Relaxed point defects in AgAu3Sc4O8 (Pmma)

Each is one defect in a periodic cell, named by the atoms that it adds and removes. Nearby atoms may have rearranged, and its site needn't be the most stable one. Unless it was free, the lattice is the bulk crystal's, which may come from another functional.

Sc in place of one O atom (Ag8Au24O63Sc33, charge -1), loosely relaxed in r2SCAN:
128
Lattice="0 -12.8972 0 0 -6.4486 -11.1706 12.2529 -6.4486 0" pbc="T T T"
Sc 6.081 -19.377 -11.15
Sc 6.186 -12.867 -11.163
Sc 12.192 -19.453 -11.146
Sc 6.109 -16.116 -11.137
Sc 6.066 -9.675 -11.148
Au 9.28 -20.548 -10.758
O 7.147 -17.751 -10.254
Au 9.174 -17.757 -10.256
O 11.217 -17.776 -10.252
O 11.214 -14.562 -10.288
O 7.185 -14.51 -10.26
Au 9.196 -14.529 -10.272
O 7.075 -11.26 -10.271
O 11.539 -24.137 -10.243
O 6.897 -20.971 -10.224
O 12.033 -21.155 -9.91
Au 9.117 -23.111 -9.837
Au 2.661 -16.43 -9.521
Ag 3.194 -12.595 -9.503
Ag 3.029 -19.389 -9.323
O 5.071 -19.265 -9.312
O 5.158 -16.112 -9.318
O 5.195 -12.933 -9.331
O 1.151 -12.7 -9.325
O 0.948 -9.714 -9.31
Au 2.978 -9.662 -9.311
O 4.983 -9.719 -9.323
O 0.978 -6.613 -9.324
Sc 10.582 -21.227 -8.515
Sc 12.205 -17.794 -8.395
Sc 6.075 -17.724 -8.399
Sc 12.186 -14.561 -8.395
Sc 1.2 -14.526 -8.389
Sc 6.12 -14.516 -8.407
Sc 6.146 -11.281 -8.395
Sc 6.018 -8.051 -8.391
Sc 0.097 -4.965 -8.395
O 12.042 -22.356 -7.698
Ag 9.196 -12.994 -7.561
O 11.245 -19.521 -7.53
Au 9.187 -16.119 -7.453
O 11.295 -12.931 -7.474
O 7.056 -19.354 -7.448
O 11.209 -16.187 -7.428
O 7.171 -16.131 -7.436
O 7.116 -12.897 -7.448
O 6.875 -9.63 -7.427
Ag 9.127 -19.038 -7.215
Au 9.237 -10.194 -7.134
Au 3.082 -17.75 -6.496
O 5.11 -17.689 -6.489
O 5.208 -14.531 -6.487
O 0.98 -11.353 -6.536
O 5.055 -11.36 -6.479
Au 3.029 -11.342 -6.499
O 0.973 -8.119 -6.53
Au 2.994 -8.057 -6.486
O 5.003 -7.996 -6.45
O 1.051 -4.962 -6.445
Au 3.228 -14.475 -6.318
O 1.227 -14.405 -6.296
Sc 12.189 -19.391 -5.592
Sc 0.099 -16.16 -5.638
Sc 6.186 -16.13 -5.573
Sc 6.2 -12.884 -5.589
Sc 12.195 -12.949 -5.589
Sc 0.053 -9.722 -5.595
Sc 6.006 -9.666 -5.624
Sc 6.115 -6.453 -5.595
Au 9.17 -8.139 -4.765
O 11.217 -21.055 -4.736
O 11.203 -17.753 -4.688
O 11.22 -14.594 -4.675
O 11.246 -11.285 -4.663
O 7.163 -11.241 -4.657
O 7.137 -8.093 -4.689
O 7.166 -17.741 -4.642
Au 9.184 -17.733 -4.607
O 7.186 -14.52 -4.633
Au 9.202 -14.548 -4.644
Au 9.202 -11.278 -4.619
O 0.925 -12.937 -3.762
O 5.17 -12.897 -3.751
O 0.964 -6.512 -3.772
Au 3.089 -16.146 -3.723
O 5.126 -16.126 -3.734
Ag 3.053 -12.878 -3.7
O 1.002 -9.734 -3.732
Au 3.043 -9.702 -3.716
O 5.076 -9.672 -3.688
Ag 3.065 -6.49 -3.746
O 5.162 -6.451 -3.728
O 1.049 -3.253 -3.748
Sc 12.195 -17.81 -2.82
Sc 6.131 -14.488 -2.784
Sc 12.231 -14.531 -2.81
Sc 6.123 -11.301 -2.789
Sc 12.24 -8.091 -2.818
Sc 6.131 -8.048 -2.791
Sc 0.057 -4.909 -2.808
Sc 6.124 -4.857 -2.779
Ag 9.187 -12.799 -2.053
O 11.256 -19.409 -1.861
O 11.293 -12.92 -1.889
O 7.165 -9.672 -1.868
Au 9.196 -9.691 -1.881
O 11.237 -9.731 -1.894
O 7.119 -6.453 -1.868
Ag 9.186 -6.514 -1.921
Au 9.204 -16.17 -1.758
O 11.274 -16.173 -1.807
O 7.151 -16.128 -1.846
O 7.092 -12.894 -1.849
O 1.083 -11.408 -1.071
Au 3.029 -14.541 -0.99
O 5.047 -14.515 -1.001
Au 3.1 -11.337 -0.995
Au 3.094 -8.062 -0.952
O 1.06 -8.048 -1.043
Au 3.038 -4.871 -0.996
O 5.064 -4.86 -0.971
O 1.001 -1.684 -0.963
O 5.109 -11.258 -0.934
O 5.122 -8.064 -0.924
O 1.004 -4.902 -0.918
Sc 0.236 -9.765 -0.074
Sc 12.251 -9.729 -0.025
Sc 0.001 -0.025 -0.005

Sc in place of one O atom (Ag8Au24O63Sc33, charge -3), loosely relaxed in r2SCAN:
128
Lattice="0 -12.8972 0 0 -6.4486 -11.1706 12.2529 -6.4486 0" pbc="T T T"
Sc 6.211 -16.079 -11.16
Sc 0.002 -6.534 -11.153
Sc 0.017 -12.971 -11.111
Sc 0.024 -9.748 -11.131
Sc 0.324 -16.183 -11.031
O 11.179 -21.066 -10.355
O 7.251 -14.412 -10.352
O 11.246 -24.215 -10.314
Au 9.155 -20.994 -10.294
Au 9.235 -17.777 -10.261
O 7.223 -17.749 -10.328
Au 9.261 -14.504 -10.259
Au 9.202 -11.284 -10.275
O 7.161 -11.234 -10.256
O 7.127 -20.928 -10.241
O 11.264 -17.789 -10.203
O 11.28 -14.611 -10.181
Au 3.142 -16.084 -10.081
O 5.137 -19.264 -9.354
O 5.083 -9.635 -9.379
O 5.422 -16.055 -9.3
O 5.169 -12.893 -9.34
O 1.051 -9.765 -9.279
Au 3.069 -9.707 -9.341
O 0.916 -6.5 -9.323
Ag 3.022 -18.808 -9.175
O 0.843 -13.09 -9.21
Ag 3.027 -13.199 -9.119
O 0.654 -16.109 -8.964
Sc 6.021 -20.863 -8.408
Sc 6.212 -17.694 -8.37
Sc 6.314 -14.467 -8.389
Sc 12.02 -11.434 -8.395
Sc 6.065 -11.271 -8.415
Sc 11.658 -21.037 -8.327
Sc 0.022 -11.4 -8.34
Sc 0.119 -8.119 -8.331
Sc 2.191 -15.725 -7.584
O 7.123 -19.4 -7.476
O 7.162 -12.734 -7.469
O 7.009 -9.589 -7.488
O 11.285 -16.165 -7.443
O 7.278 -16.112 -7.405
Au 9.27 -16.132 -7.419
Ag 9.214 -12.938 -7.409
Au 8.994 -9.767 -7.397
O 10.973 -22.842 -7.302
Ag 9.172 -19.268 -7.324
O 11.241 -19.296 -7.288
O 11.294 -13.043 -7.343
O 0.646 -14.819 -6.66
O 5.221 -17.718 -6.603
O 5.335 -14.471 -6.627
Au 3.076 -11.022 -6.562
O 1.039 -11.236 -6.511
O 5.107 -11.187 -6.537
O 5.042 -7.987 -6.509
Au 2.051 -5.244 -6.494
O 1.004 -8.204 -6.404
Au 3.024 -8.046 -6.427
Au 3.105 -13.637 -6.131
Sc 6.108 -19.246 -5.628
Sc 6.007 -16.101 -5.608
Sc 0.318 -13.021 -5.59
Sc 6.129 -12.886 -5.636
Sc 6.081 -9.606 -5.597
Sc 12.181 -16.253 -5.531
Sc 12.162 -13.103 -5.46
Sc 11.954 -9.702 -5.416
Au 3.12 -16.128 -4.961
O 7.219 -17.7 -4.684
O 7.181 -14.446 -4.677
O 7.138 -11.205 -4.697
O 7.145 -8.041 -4.693
O 11.198 -20.902 -4.603
O 11.286 -17.88 -4.633
Au 9.245 -17.787 -4.645
O 11.199 -14.664 -4.555
Au 9.177 -14.547 -4.614
O 11.179 -11.47 -4.628
Au 9.153 -11.337 -4.649
Au 9.169 -8.025 -4.644
Ag 3.064 -5.909 -3.953
O 5.259 -16.081 -3.655
O 5.202 -12.863 -3.74
O 1.013 -9.76 -3.68
Au 3.053 -9.694 -3.69
O 5.092 -9.632 -3.724
O 0.94 -6.556 -3.664
O 5.194 -6.385 -3.741
O 0.777 -3.298 -3.685
O 0.994 -12.979 -3.623
Ag 3.106 -12.942 -3.46
Sc 6.19 -17.683 -2.837
Sc 6.18 -14.485 -2.832
Sc 6.167 -11.273 -2.817
Sc 6.132 -7.97 -2.827
Sc 0.021 -4.932 -2.751
Sc 12.213 -17.837 -2.745
Sc 0.008 -8.129 -2.697
Sc 0.001 -1.686 -2.747
O 7.125 -12.857 -1.851
O 7.17 -9.626 -1.914
O 7.121 -6.412 -1.856
O 11.26 -19.43 -1.801
O 7.25 -16.081 -1.819
Au 9.29 -16.146 -1.785
O 11.274 -12.967 -1.782
Ag 9.199 -12.911 -1.823
Au 9.191 -9.693 -1.84
Ag 9.189 -6.465 -1.832
O 11.329 -16.203 -1.729
O 11.212 -9.756 -1.746
O 5.114 -14.499 -0.952
Au 3.113 -11.41 -1.005
O 5.144 -11.236 -0.965
O 5.146 -8.024 -0.967
Au 3.116 -7.929 -1.047
O 5.116 -4.775 -0.956
Au 3.085 -14.566 -0.913
O 1.071 -11.416 -0.929
O 1.079 -8.056 -0.914
O 1.056 -4.901 -0.888
Au 3.088 -4.838 -0.947
O 1.051 -1.705 -0.892
Sc 6.158 -16.085 -0.032
Sc 6.109 -12.86 -0.019
Sc 6.113 -6.403 -0.022

Sc in place of one O atom (Ag8Au24O63Sc33, charge +2, atomic moments summing to 0.7 μB), loosely relaxed in r2SCAN:
128
Lattice="0 -12.8972 0 0 -6.4486 -11.1706 12.2529 -6.4486 0" pbc="T T T"
Sc 6.082 -12.879 -11.157
Sc 6.137 -9.679 -11.156
O 11.248 -20.984 -10.274
O 7.305 -17.73 -10.271
Au 9.316 -17.735 -10.28
O 11.318 -17.717 -10.273
O 11.239 -14.529 -10.275
O 11.267 -24.092 -10.248
O 7.148 -20.981 -10.157
Au 9.197 -20.977 -10.216
Au 9.216 -14.475 -10.234
O 7.183 -14.443 -10.186
O 7.167 -11.288 -10.238
Au 9.21 -11.253 -10.237
Sc 3.976 -17.634 -10.001
O 5.192 -19.102 -9.388
O 5.212 -16.251 -9.351
O 0.906 -6.427 -9.354
O 0.929 -12.916 -9.283
Ag 3.022 -12.915 -9.293
O 5.116 -12.898 -9.308
Au 3.069 -9.807 -9.341
O 1.038 -9.67 -9.322
O 5.1 -9.722 -9.321
Au 2.059 -15.858 -9.167
Ag 2.966 -7.091 -8.888
Sc 6.045 -14.486 -8.365
Sc 12.24 -14.489 -8.402
Sc 12.206 -11.369 -8.354
Sc 0.042 -11.267 -8.386
Sc 6.142 -11.311 -8.364
Sc 5.958 -8.038 -8.356
Sc 12.016 -20.825 -8.338
Sc 6.494 -17.724 -8.309
O 11.224 -22.577 -7.5
O 11.229 -16.111 -7.478
Au 9.162 -9.661 -7.48
O 7.108 -9.627 -7.461
O 7.074 -19.442 -7.41
O 11.216 -19.253 -7.419
Au 9.202 -16.074 -7.427
O 7.17 -16.024 -7.378
O 7.057 -12.922 -7.423
Ag 9.153 -12.91 -7.423
O 11.254 -12.906 -7.443
Ag 9.149 -19.407 -7.342
Au 3.082 -17.747 -6.676
O 5.138 -17.716 -6.61
O 0.953 -14.482 -6.553
Au 2.992 -14.508 -6.56
O 5.026 -14.514 -6.515
O 1.02 -11.261 -6.499
Au 3.059 -11.282 -6.502
O 5.098 -11.264 -6.5
O 0.994 -8.072 -6.488
O 1.021 -4.839 -6.526
O 5.064 -8.095 -6.437
Au 3.028 -8.117 -6.348
Sc 12.239 -19.323 -5.578
Sc 0.001 -16.118 -5.605
Sc 6.036 -16.112 -5.563
Sc 12.198 -16.109 -5.596
Sc 6.091 -12.898 -5.576
Sc 12.233 -12.892 -5.585
Sc 6.168 -9.671 -5.57
Sc 6.056 -6.445 -5.565
O 11.205 -20.967 -4.682
O 7.098 -17.714 -4.671
Au 9.132 -17.722 -4.669
O 11.167 -17.718 -4.692
Au 9.138 -14.497 -4.652
O 11.181 -14.5 -4.664
Au 9.162 -11.282 -4.654
O 11.199 -11.259 -4.685
O 7.095 -14.519 -4.643
O 7.117 -11.291 -4.612
Au 9.167 -8.057 -4.649
O 7.128 -8.048 -4.629
Ag 3.014 -12.932 -3.785
Au 3.02 -9.664 -3.767
O 0.952 -6.431 -3.754
Au 3.029 -16.122 -3.733
O 5.062 -16.123 -3.698
O 0.931 -12.879 -3.744
O 5.097 -12.889 -3.72
O 0.982 -9.675 -3.747
O 5.062 -9.669 -3.723
Ag 3.036 -6.412 -3.721
O 5.119 -6.431 -3.713
O 0.999 -3.215 -3.749
Sc 12.225 -20.932 -2.808
Sc 12.153 -17.755 -2.835
Sc 6.063 -14.484 -2.783
Sc 12.249 -14.464 -2.829
Sc 6.049 -11.295 -2.796
Sc 12.218 -11.295 -2.81
Sc 6.064 -8.03 -2.786
Sc 6.137 -4.85 -2.781
O 11.234 -19.351 -1.867
O 7.122 -16.094 -1.857
Au 9.153 -16.089 -1.873
O 11.192 -16.085 -1.891
O 7.083 -12.858 -1.892
Ag 9.193 -12.879 -1.916
O 7.148 -9.691 -1.921
Au 9.196 -9.676 -1.897
O 11.234 -9.664 -1.862
Ag 9.148 -6.463 -1.865
O 11.29 -12.894 -1.842
O 7.058 -6.46 -1.835
Au 2.993 -11.253 -1.292
O 0.964 -11.259 -1.016
O 1.053 -8.074 -0.974
O 1.049 -4.822 -0.968
O 1.045 -1.578 -0.951
O 5.134 -14.462 -0.857
Au 3.087 -14.439 -0.874
Au 3.095 -8.114 -0.888
O 5.134 -8.135 -0.858
Au 3.074 -4.827 -0.943
O 5.102 -4.81 -0.913
O 5.046 -11.238 -0.699
Sc 12.208 -16.099 -0.115
Sc 12.235 -19.331 -0.021
Sc 6.35 -12.934 -0.004
Sc 6.416 -9.606 0.001
Sc 0.072 -6.441 -0.023
Sc 0.055 -3.207 -0.031

Sc in place of one O atom (Ag8Au24O63Sc33, charge +4, atomic moments summing to 0.5 μB), loosely relaxed in r2SCAN:
128
Lattice="0 -12.8972 0 0 -6.4486 -11.1706 12.2529 -6.4486 0" pbc="T T T"
Sc 12.251 -22.502 -11.166
Sc 6.091 -19.395 -11.105
Sc 6.076 -16.164 -11.124
Sc 6.163 -12.95 -11.127
Sc 6.205 -9.723 -11.124
O 11.295 -24.166 -10.195
O 7.168 -20.99 -10.2
Au 9.206 -20.94 -10.22
O 11.251 -20.893 -10.248
O 7.109 -17.765 -10.209
Au 9.129 -17.789 -10.194
O 11.173 -17.735 -10.209
O 7.14 -14.583 -10.21
O 7.209 -11.328 -10.212
Au 9.239 -11.294 -10.194
Au 9.139 -14.407 -10.137
O 11.178 -14.32 -10.1
O 1.091 -9.586 -9.466
O 5.08 -19.392 -9.279
O 1.017 -16.068 -9.302
Au 3.049 -16.142 -9.282
O 5.074 -16.147 -9.261
Ag 3.115 -12.906 -9.273
O 5.191 -12.917 -9.274
O 1.028 -12.827 -9.346
Ag 2.792 -19.262 -9.19
O 5.156 -9.728 -9.24
Au 3.164 -9.657 -8.973
Sc 0.039 -14.4 -8.384
Sc 0.066 -11.274 -8.389
Sc 12.182 -24.014 -8.306
Sc 6.073 -17.796 -8.34
Sc 6.132 -14.528 -8.325
Sc 6.215 -11.355 -8.324
Sc 0.016 -8.082 -8.314
Sc 6.138 -8.046 -8.336
O 11.307 -19.262 -7.475
O 11.268 -16.081 -7.486
O 11.42 -12.857 -7.532
O 11.24 -22.466 -7.423
O 7.094 -19.355 -7.408
Ag 9.193 -19.311 -7.423
O 7.157 -16.164 -7.414
Au 9.197 -16.118 -7.442
O 7.158 -12.951 -7.392
Ag 9.274 -12.892 -7.401
O 7.172 -9.689 -7.398
Au 9.196 -9.641 -7.412
Au 3.066 -17.703 -6.506
O 5.086 -17.745 -6.46
Au 3.081 -14.507 -6.499
O 5.109 -14.542 -6.468
O 1.047 -14.448 -6.512
Au 3.095 -11.28 -6.511
O 5.124 -11.316 -6.486
O 1.058 -11.218 -6.527
O 5.104 -8.09 -6.473
O 1.057 -8.047 -6.512
Au 3.086 -8.024 -6.503
O 1.038 -4.74 -6.514
Sc 12.228 -19.285 -5.609
Sc 6.137 -16.149 -5.551
Sc 0.041 -16.045 -5.569
Sc 0.004 -9.629 -5.571
Sc 6.148 -6.469 -5.553
Sc 0.05 -6.393 -5.598
Sc 6.181 -12.931 -5.549
Sc 6.145 -9.7 -5.55
O 11.216 -20.91 -4.69
Au 9.196 -17.709 -4.655
O 11.237 -17.667 -4.671
Au 9.212 -14.496 -4.654
O 11.248 -14.451 -4.69
Au 9.207 -11.281 -4.654
O 11.257 -11.231 -4.689
Au 9.173 -8.044 -4.657
O 7.164 -17.744 -4.628
O 7.181 -14.555 -4.619
O 7.167 -11.302 -4.607
O 7.142 -8.092 -4.61
Ag 3.052 -12.777 -4.025
Ag 3.069 -6.46 -3.796
O 5.103 -16.137 -3.664
O 0.966 -12.856 -3.747
O 5.139 -12.943 -3.721
Au 3.055 -9.657 -3.717
O 5.077 -9.711 -3.711
O 1.02 -9.608 -3.726
O 5.139 -6.458 -3.712
O 0.988 -6.4 -3.738
O 1.041 -3.143 -3.682
Au 3.078 -16.065 -3.628
Sc 12.196 -20.884 -2.856
Sc 6.201 -14.528 -2.753
Sc 12.216 -14.432 -2.8
Sc 6.09 -11.346 -2.763
Sc 0.016 -11.224 -2.827
Sc 6.069 -8.069 -2.765
Sc 6.154 -4.895 -2.769
Sc 0.007 -4.817 -2.836
Au 9.063 -9.693 -1.955
O 11.083 -9.665 -2.047
O 11.25 -19.275 -1.893
O 11.249 -16.077 -1.855
Ag 9.153 -6.414 -1.939
O 7.178 -16.173 -1.825
Au 9.211 -16.122 -1.84
O 7.071 -12.91 -1.801
Ag 9.185 -12.885 -1.838
O 11.314 -12.809 -1.834
O 7.062 -9.708 -1.821
O 7.081 -6.507 -1.826
Au 3.332 -13.864 -1.584
Au 3.13 -5.162 -1.044
O 0.997 -11.263 -0.911
O 5.034 -11.314 -0.877
Au 3.052 -8.098 -0.899
O 5.07 -8.096 -0.874
O 1.027 -8.023 -0.931
O 5.127 -4.895 -0.887
O 1.057 -4.625 -0.886
O 5.129 -14.636 -0.85
Au 3.015 -11.252 -0.844
O 0.693 -1.742 -0.841
Sc 2.065 -2.938 -0.161
Sc 12.109 -19.27 -0.109
Sc 11.38 -9.568 -0.061
Sc 0.027 -6.4 -0.004

Sc in place of one O atom (Ag8Au24O63Sc33, charge -2, atomic moments summing to 0.7 μB), loosely relaxed in r2SCAN:
128
Lattice="0 -12.8972 0 0 -6.4486 -11.1706 12.2529 -6.4486 0" pbc="T T T"
Sc 6.22 -16.081 -11.168
Sc 0.012 -12.961 -11.11
Sc 0.01 -9.738 -11.121
Sc 0.011 -6.523 -11.15
Sc 0.335 -16.166 -11.026
O 7.252 -14.41 -10.361
O 11.234 -24.201 -10.317
O 11.189 -21.068 -10.344
Au 9.161 -20.995 -10.296
O 7.132 -20.932 -10.254
O 7.222 -17.751 -10.331
Au 9.234 -17.775 -10.258
Au 9.261 -14.492 -10.258
Au 9.191 -11.278 -10.281
O 7.153 -11.241 -10.265
O 11.264 -17.784 -10.192
O 11.283 -14.59 -10.171
Au 3.147 -16.076 -10.072
O 5.137 -19.267 -9.36
O 5.084 -9.639 -9.383
O 5.42 -16.057 -9.311
O 5.163 -12.901 -9.343
O 1.052 -9.752 -9.274
Au 3.071 -9.693 -9.344
O 0.907 -6.455 -9.294
Ag 3.024 -18.857 -9.221
Ag 3.025 -13.199 -9.17
O 0.849 -13.092 -9.204
O 0.659 -16.132 -8.934
Sc 6.032 -20.871 -8.42
Sc 6.199 -17.696 -8.378
Sc 6.315 -14.469 -8.398
Sc 11.955 -11.419 -8.415
Sc 6.063 -11.278 -8.421
Sc 11.661 -21.019 -8.317
Sc 0.034 -11.392 -8.336
Sc 0.115 -8.11 -8.327
Sc 2.183 -15.733 -7.594
O 7.117 -19.396 -7.48
O 7.171 -12.74 -7.481
O 7.013 -9.602 -7.495
O 11.291 -16.162 -7.438
O 7.281 -16.121 -7.417
Au 9.275 -16.132 -7.423
Ag 9.224 -12.941 -7.38
Au 8.996 -9.766 -7.39
O 10.977 -22.818 -7.286
Ag 9.168 -19.252 -7.323
O 11.24 -19.286 -7.283
O 11.312 -13.023 -7.319
O 0.657 -14.805 -6.651
O 5.192 -17.709 -6.596
O 5.344 -14.477 -6.625
Au 3.082 -11.047 -6.556
O 1.053 -11.244 -6.497
O 5.104 -11.209 -6.535
Au 3.03 -8.084 -6.476
O 5.046 -8.003 -6.526
Au 2.22 -5.286 -6.469
O 1.014 -8.207 -6.413
Au 3.118 -13.688 -6.086
Sc 6.106 -19.247 -5.645
Sc 6.041 -16.106 -5.621
Sc 0.298 -13.003 -5.575
Sc 6.161 -12.896 -5.64
Sc 6.092 -9.615 -5.605
Sc 12.181 -16.242 -5.527
Sc 12.208 -13.084 -5.461
Sc 11.936 -9.671 -5.396
Au 3.09 -16.1 -4.933
O 7.207 -17.711 -4.676
O 7.186 -14.465 -4.665
O 7.156 -11.209 -4.701
O 7.139 -8.035 -4.703
O 11.193 -20.883 -4.586
O 11.278 -17.865 -4.632
Au 9.235 -17.784 -4.637
O 11.215 -14.632 -4.568
Au 9.187 -14.539 -4.611
O 11.207 -11.46 -4.632
Au 9.173 -11.336 -4.648
Au 9.163 -8.014 -4.639
O 5.2 -12.862 -3.756
O 5.16 -6.391 -3.767
Ag 3.064 -6.345 -3.802
O 5.2 -16.089 -3.7
O 1.007 -9.745 -3.673
Au 3.051 -9.686 -3.696
O 5.094 -9.638 -3.735
O 0.963 -6.532 -3.656
O 0.799 -3.277 -3.689
O 0.989 -12.958 -3.616
Ag 3.103 -12.888 -3.453
Sc 6.148 -17.683 -2.845
Sc 6.141 -14.489 -2.839
Sc 6.173 -11.28 -2.824
Sc 6.139 -7.981 -2.834
Sc 12.197 -17.823 -2.736
Sc 12.239 -14.57 -2.69
Sc 0.028 -4.905 -2.74
Sc 0.012 -1.665 -2.733
O 7.221 -16.09 -1.85
O 7.118 -12.873 -1.865
O 7.175 -9.626 -1.925
O 7.103 -6.404 -1.88
O 11.256 -19.418 -1.788
Au 9.267 -16.14 -1.795
Ag 9.195 -12.91 -1.829
O 11.276 -12.947 -1.788
Au 9.197 -9.684 -1.843
O 11.221 -9.741 -1.752
Ag 9.178 -6.454 -1.838
O 11.314 -16.185 -1.724
Au 3.114 -7.92 -1.065
O 5.106 -14.502 -0.953
Au 3.112 -11.395 -1.005
O 5.145 -11.235 -0.971
O 5.144 -8.031 -0.979
O 5.105 -4.777 -0.956
Au 3.081 -14.554 -0.916
O 1.067 -11.397 -0.922
O 1.074 -8.046 -0.917
O 1.05 -4.889 -0.875
Au 3.08 -4.827 -0.932
O 1.049 -1.691 -0.877
Sc 6.16 -16.088 -0.038
Sc 6.112 -12.861 -0.03
Sc 6.105 -6.408 -0.033

Sc in place of one O atom (Ag8Au24O63Sc33, charge -4, atomic moments summing to 0.7 μB), loosely relaxed in r2SCAN:
128
Lattice="0 -12.8972 0 0 -6.4486 -11.1706 12.2529 -6.4486 0" pbc="T T T"
Sc 6.201 -16.078 -11.165
Sc 0.009 -12.974 -11.108
Sc 0.034 -9.753 -11.132
Sc 0.01 -6.541 -11.141
Sc 0.326 -16.176 -11.029
O 11.175 -21.071 -10.361
O 7.249 -14.416 -10.36
O 11.262 -24.22 -10.305
Au 9.154 -21.002 -10.299
Au 9.224 -17.777 -10.262
O 7.211 -17.746 -10.325
Au 9.256 -14.517 -10.271
Au 9.219 -11.285 -10.277
O 7.176 -11.227 -10.268
O 7.13 -20.94 -10.248
O 11.252 -17.784 -10.211
O 11.27 -14.633 -10.194
Au 3.132 -15.984 -10.112
O 5.139 -19.298 -9.374
O 5.084 -9.646 -9.38
O 5.417 -16.045 -9.31
O 5.197 -12.877 -9.347
O 1.05 -9.781 -9.276
Au 3.068 -9.728 -9.34
O 0.915 -6.556 -9.337
O 0.809 -13.082 -9.209
Ag 3.034 -13.265 -9.088
Ag 3.039 -18.532 -9.004
O 0.654 -16.094 -8.973
Sc 6.016 -20.864 -8.413
Sc 6.157 -17.703 -8.378
Sc 6.311 -14.466 -8.395
Sc 12.089 -11.451 -8.392
Sc 6.089 -11.272 -8.42
Sc 11.657 -21.039 -8.323
Sc 0.003 -11.406 -8.339
Sc 0.11 -8.125 -8.335
Sc 2.2 -15.734 -7.6
O 7.113 -19.394 -7.486
O 7.17 -12.738 -7.464
O 7.024 -9.586 -7.489
O 11.273 -16.172 -7.435
O 7.267 -16.121 -7.419
Au 9.259 -16.139 -7.424
Ag 9.222 -12.933 -7.411
Au 9.012 -9.77 -7.396
O 10.987 -22.862 -7.303
Ag 9.157 -19.263 -7.322
O 11.222 -19.298 -7.279
O 11.295 -13.046 -7.348
O 0.647 -14.802 -6.668
O 5.235 -17.717 -6.577
O 5.338 -14.471 -6.63
Au 3.075 -11.029 -6.572
O 1.033 -11.245 -6.517
O 5.113 -11.186 -6.547
O 5.049 -7.988 -6.509
Au 2.01 -5.216 -6.474
O 1.002 -8.203 -6.407
Au 3.023 -8.033 -6.434
Au 3.099 -13.641 -6.11
Sc 6.117 -19.248 -5.628
Sc 6.013 -16.099 -5.61
Sc 0.309 -13.031 -5.589
Sc 6.121 -12.884 -5.64
Sc 6.082 -9.605 -5.605
Sc 12.192 -16.252 -5.532
Sc 12.159 -13.093 -5.461
Sc 12.01 -9.732 -5.43
Au 3.119 -16.125 -4.945
O 7.229 -17.7 -4.679
O 7.18 -14.439 -4.68
O 7.133 -11.205 -4.697
O 7.153 -8.045 -4.694
O 11.207 -20.922 -4.611
O 11.292 -17.879 -4.628
Au 9.253 -17.787 -4.638
O 11.194 -14.674 -4.559
Au 9.176 -14.55 -4.617
O 11.173 -11.468 -4.613
Au 9.148 -11.335 -4.64
Au 9.178 -8.035 -4.648
Ag 3.056 -5.904 -3.954
O 5.268 -16.08 -3.654
O 5.202 -12.863 -3.74
O 1.015 -9.764 -3.677
Au 3.054 -9.694 -3.692
O 5.093 -9.631 -3.728
O 0.93 -6.569 -3.653
O 5.197 -6.384 -3.745
O 0.784 -3.303 -3.66
O 0.989 -12.986 -3.619
Ag 3.103 -12.928 -3.444
Sc 6.192 -17.684 -2.841
Sc 6.184 -14.483 -2.833
Sc 6.16 -11.274 -2.818
Sc 12.239 -8.143 -2.751
Sc 6.133 -7.969 -2.831
Sc 12.224 -17.845 -2.74
Sc 12.248 -14.58 -2.7
Sc 0.022 -4.94 -2.749
O 7.122 -12.856 -1.855
O 7.168 -9.628 -1.917
O 7.128 -6.408 -1.863
O 11.26 -19.432 -1.799
Au 9.29 -16.151 -1.787
O 7.251 -16.081 -1.819
O 11.262 -12.967 -1.781
Ag 9.193 -12.907 -1.823
Au 9.189 -9.698 -1.84
Ag 9.193 -6.467 -1.836
O 11.327 -16.214 -1.729
O 11.208 -9.764 -1.741
Au 3.111 -7.898 -1.097
O 5.113 -14.503 -0.96
Au 3.112 -11.408 -0.969
O 5.143 -11.238 -0.962
O 5.151 -8.014 -0.983
O 5.118 -4.778 -0.962
Au 3.084 -14.574 -0.921
O 1.073 -11.417 -0.92
O 1.065 -8.047 -0.931
O 1.059 -4.91 -0.886
Au 3.089 -4.841 -0.948
O 1.051 -1.712 -0.9
Sc 6.153 -16.086 -0.034
Sc 6.105 -12.864 -0.013
Sc 6.12 -6.403 -0.024
